Relaxed point defects in CuAlS2 (I-42d)

Each is one defect in a periodic cell, named by the atoms that it adds and removes. Nearby atoms may have rearranged, and its site needn't be the most stable one. Unless it was free, the lattice is the bulk crystal's, which may come from another functional.

Ni in place of one Cu atom (Al12Cu11NiS24, charge +1, atomic moments summing to 1.8 μB), loosely relaxed in r2SCAN:
48
Lattice="2.6472 -7.9417 -5.2404 2.6472 7.9417 -5.2404 7.9417 -2.6472 5.2404" pbc="T T T"
Ni 5.296 0 -10.364
Cu 5.285 -2.617 -7.903
Al 7.964 -0.016 -7.838
S 3.969 -3.977 -6.575
S 6.606 -1.283 -6.558
S 3.97 1.285 -6.562
Al 5.343 -5.236 -5.291
Cu 7.933 -2.647 -5.255
Cu 2.653 -2.645 -5.239
Al 5.284 0.002 -5.239
Al 10.58 0.002 -5.221
Cu 2.651 2.639 -5.244
Al 5.299 5.286 -5.227
S 4.068 -6.578 -3.952
S 11.816 -3.999 -3.958
S 6.584 -3.953 -3.925
S 3.996 -1.318 -3.924
S 9.29 -1.327 -3.942
S 6.577 1.323 -3.941
S 4.005 3.966 -3.938
Cu 2.65 -5.313 -2.649
Cu 7.939 -5.287 -2.628
Al 5.291 -2.636 -2.619
Al 10.556 -2.629 -2.606
Cu 2.62 -0.031 -2.602
Cu 7.929 -0.006 -2.632
Al 5.295 2.639 -2.63
Al 10.554 2.644 -2.634
S 9.315 -9.255 -1.277
S 6.634 -6.653 -1.313
S 3.955 -3.937 -1.328
S 9.266 -3.943 -1.316
S 6.615 -1.36 -1.311
S 1.273 -1.333 -1.274
S 9.266 1.339 -1.325
S 3.971 1.353 -1.322
S 6.611 3.931 -1.32
Cu 5.29 -5.292 -0.01
Al 7.942 -2.648 -0.016
Cu 5.289 -0.001 -0.007
Al 7.896 2.587 -0.045
S 9.228 -6.606 1.312
S 6.646 -3.959 1.299
S 3.941 -1.327 1.315
S 9.237 -1.339 1.302
S 6.642 1.305 1.321
Cu 5.311 -2.623 2.642
Al 7.97 -0.001 2.598

Ni in place of one Cu atom (Al12Cu11NiS24, charge +3, atomic moments summing to 3.6 μB), loosely relaxed in r2SCAN:
48
Lattice="2.6472 -7.9417 -5.2404 2.6472 7.9417 -5.2404 7.9417 -2.6472 5.2404" pbc="T T T"
Cu 5.268 -2.628 -7.886
Al 7.93 -0.028 -7.853
S 3.973 -3.986 -6.555
S 6.612 -1.311 -6.544
S 3.979 1.31 -6.548
Al 5.281 -5.304 -5.256
Cu 7.925 -2.676 -5.234
Al 5.286 -0.008 -5.234
Al 10.533 0.051 -5.197
Cu 7.936 2.634 -5.242
Al 5.349 5.243 -5.193
S 3.951 -6.674 -3.968
S 11.93 -3.909 -3.969
S 6.561 -3.985 -3.923
S 3.974 -1.314 -3.922
S 9.275 -1.334 -3.923
S 6.578 1.329 -3.931
S 3.987 3.972 -3.923
Cu 2.659 -5.314 -2.648
Cu 7.931 -5.294 -2.637
Al 5.279 -2.636 -2.616
Al 10.593 -2.627 -2.604
Cu 2.622 -0.006 -2.603
Cu 7.923 0.002 -2.636
Al 10.581 2.634 -2.629
Al 5.288 2.658 -2.609
S 9.213 -9.166 -1.287
S 6.596 -6.634 -1.333
S 3.977 -3.964 -1.322
S 9.266 -3.946 -1.329
S 1.377 -1.422 -1.288
S 6.62 -1.348 -1.312
S 3.975 1.352 -1.305
S 9.26 1.351 -1.319
S 6.623 3.949 -1.306
Cu 10.583 -5.29 -0.013
Al 7.951 -2.645 -0.001
Cu 5.305 -0.002 -0.002
Cu 10.587 0.001 -0.011
Al 7.953 2.657 -0.008
S 9.248 -6.61 1.312
S 6.65 -3.973 1.302
S 3.971 -1.322 1.323
S 9.243 -1.319 1.307
S 6.663 1.338 1.311
Cu 5.316 -2.646 2.637
Al 7.961 0.016 2.612
Ni 7.938 -2.651 5.099

Ni in place of one Cu atom (Al12Cu11NiS24, atomic moments summing to 1 μB), relaxed in r2SCAN:
48
Lattice="2.6472 -7.9417 -5.2404 2.6472 7.9417 -5.2404 7.9417 -2.6472 5.2404" pbc="T T T"
Ni 5.289 0 -10.47
Cu 5.275 -2.624 -7.896
S 3.973 -3.993 -6.562
S 6.608 -1.278 -6.571
S 3.969 1.285 -6.567
Al 5.306 -5.276 -5.261
Cu 7.936 -2.64 -5.259
Al 5.284 -0.002 -5.252
Cu 2.649 -2.644 -5.236
Cu 2.645 2.634 -5.237
Al 5.308 5.275 -5.234
S 4.017 -6.619 -3.981
S 11.855 -3.964 -3.975
S 6.581 -3.959 -3.938
S 4.004 -1.318 -3.926
S 9.29 -1.318 -3.943
S 6.573 1.319 -3.94
S 4.005 3.963 -3.934
Al 5.291 -7.938 -2.641
Cu 2.662 -5.311 -2.649
Cu 7.939 -5.286 -2.624
Al 5.293 -2.646 -2.623
Al 10.583 -2.641 -2.641
Cu 2.625 -0.023 -2.594
Cu 7.932 -0.004 -2.624
Al 5.291 2.641 -2.629
Al 10.584 2.65 -2.604
S 9.275 -9.211 -1.267
S 6.606 -6.648 -1.323
S 3.974 -3.943 -1.322
S 9.272 -3.931 -1.322
S 1.315 -1.373 -1.263
S 6.616 -1.368 -1.307
S 9.26 1.347 -1.314
S 3.973 1.359 -1.317
S 6.614 3.923 -1.317
Al 7.925 -7.92 0.004
Cu 5.298 -5.288 0.01
Al 7.946 -2.653 -0.004
Cu 5.288 -0.004 0.001
Al 7.926 2.624 -0.011
S 9.222 -6.606 1.317
S 6.66 -3.965 1.318
S 3.942 -1.336 1.319
S 9.223 -1.332 1.319
S 6.647 1.313 1.315
Al 7.942 0 2.628
Cu 5.317 -2.628 2.653

Ni in place of one Cu atom (Al12Cu11NiS24, charge +2, atomic moments summing to 2.7 μB), relaxed in r2SCAN:
48
Lattice="2.6472 -7.9417 -5.2404 2.6472 7.9417 -5.2404 7.9417 -2.6472 5.2404" pbc="T T T"
Cu 5.286 -2.633 -7.877
Al 7.932 -0.039 -7.852
S 3.974 -3.987 -6.558
S 3.982 1.304 -6.551
S 6.607 -1.305 -6.529
Al 5.284 -5.297 -5.261
Cu 7.919 -2.675 -5.226
Al 5.279 -0.006 -5.231
Al 10.546 0.044 -5.226
Cu 7.93 2.64 -5.226
Al 5.32 5.251 -5.199
S 3.976 -6.67 -3.966
S 11.923 -3.941 -3.961
S 6.554 -3.982 -3.92
S 3.978 -1.32 -3.914
S 9.289 -1.325 -3.939
S 6.575 1.322 -3.925
S 4.003 3.955 -3.914
Cu 2.662 -5.31 -2.651
Cu 7.933 -5.284 -2.63
Al 5.278 -2.643 -2.609
Al 10.608 -2.62 -2.624
Cu 2.617 -0.004 -2.594
Cu 7.931 0.004 -2.631
Al 5.288 2.638 -2.602
Al 10.587 2.63 -2.622
S 9.231 -9.159 -1.33
S 6.587 -6.636 -1.332
S 3.964 -3.961 -1.309
S 9.283 -3.936 -1.339
S 1.343 -1.391 -1.277
S 6.62 -1.357 -1.314
S 3.97 1.344 -1.29
S 9.27 1.342 -1.317
S 6.616 3.947 -1.312
Cu 10.581 -5.288 -0.006
Al 7.957 -2.65 -0.016
Cu 5.305 -0.007 0.01
Cu 10.584 -0.008 0.005
Al 7.959 2.658 -0.034
S 9.234 -6.614 1.308
S 6.67 -3.973 1.306
S 3.957 -1.334 1.32
S 9.224 -1.326 1.313
S 6.668 1.361 1.293
Cu 5.32 -2.65 2.635
Al 7.961 0.042 2.59
Ni 7.912 -2.625 5.123

Ni in place of one Cu atom (Al24Cu23NiS48, charge -1), relaxed in r2SCAN:
96
Lattice="-7.9417 -7.9417 -5.2404 7.9417 -7.9417 -5.2404 5.2945 -5.2945 10.4809" pbc="T T T"
S 1.301 -14.605 -9.213
Cu 0.019 -13.255 -7.877
S 1.319 -17.17 -6.551
S 1.324 -11.876 -6.55
S -3.985 -11.867 -6.545
Cu 2.653 -13.235 -5.236
Al 0 -10.59 -5.247
Al 5.332 -10.555 -5.221
Cu 2.654 -7.944 -5.239
Ni 7.937 -7.941 -5.233
S 6.634 -9.224 -3.973
S 4.014 -17.218 -3.924
S 1.281 -14.56 -3.93
S -1.287 -11.91 -3.93
S 4.018 -11.905 -3.933
S -4.025 -9.262 -3.932
S 1.278 -9.264 -3.931
S -1.286 -6.618 -3.932
S 4.016 -6.619 -3.929
Al 5.331 -7.961 -2.657
Al -5.336 -7.92 -2.653
Cu 2.648 -15.886 -2.622
Al -0.003 -13.237 -2.621
Al 5.292 -13.231 -2.623
Cu -2.658 -10.581 -2.627
Cu 2.651 -10.584 -2.621
Cu 7.92 -10.571 -2.634
Al -0.004 -7.939 -2.618
Cu -2.651 -5.29 -2.617
Cu 2.648 -5.292 -2.629
S 4.012 -19.876 -1.265
S -1.326 -14.521 -1.31
S 3.972 -14.52 -1.31
S 1.324 -11.951 -1.312
S 6.616 -11.952 -1.309
S -1.328 -9.225 -1.309
S 3.98 -9.222 -1.314
S -3.981 -6.66 -1.317
S 1.322 -6.654 -1.311
S 6.615 -6.656 -1.311
S -1.327 -3.925 -1.312
Cu 5.294 -15.892 0.003
Al 2.643 -13.243 0.002
Al 7.937 -13.236 0.001
Cu -0.004 -10.591 0.002
Cu 5.293 -10.589 0.003
Cu 10.586 -10.586 -0.001
Al -2.666 -7.944 -0.001
Al 2.652 -7.944 -0.009
Al 7.939 -7.941 -0.011
Cu -0.004 -5.288 -0.001
Cu 5.29 -5.292 -0.008
Al 2.607 -2.608 -0.023
S 3.929 -17.215 1.313
S 1.361 -14.562 1.312
S 6.66 -14.566 1.314
S -1.37 -11.911 1.309
S 3.923 -11.912 1.312
S 9.222 -11.914 1.31
S 1.363 -9.262 1.308
S 6.661 -9.266 1.314
S -1.371 -6.62 1.305
S 3.925 -6.614 1.308
S 1.359 -3.964 1.31
Al 2.641 -15.897 2.618
Al 7.954 -15.888 2.628
Cu -0.031 -13.258 2.631
Cu 5.294 -13.236 2.619
Cu 10.605 -13.214 2.634
Al 2.632 -10.594 2.629
Al 7.95 -10.587 2.628
Cu -0.009 -7.943 2.621
Cu 5.29 -7.939 2.616
Al 2.639 -5.285 2.616
Al -2.671 -10.626 2.66
S 3.965 -14.601 3.928
S 9.273 -14.598 3.93
S 1.309 -11.877 3.928
S 6.616 -11.872 3.935
S -1.325 -9.312 3.929
S 3.966 -9.305 3.927
S 9.275 -9.312 3.935
S 1.321 -6.58 3.93
S 3.971 -4.01 3.929
Cu 2.638 -13.236 5.239
Al 5.295 -10.58 5.247
Al 10.623 -10.629 5.222
Cu 2.643 -7.945 5.248
Cu 7.945 -7.949 5.238
Al -0.043 -10.624 5.263
Al 5.289 -5.296 5.251
S 1.272 -9.275 6.545
S 6.571 -9.255 6.555
S 4.007 -6.62 6.553
Al 5.311 -7.905 7.899
S 6.568 -6.597 9.214
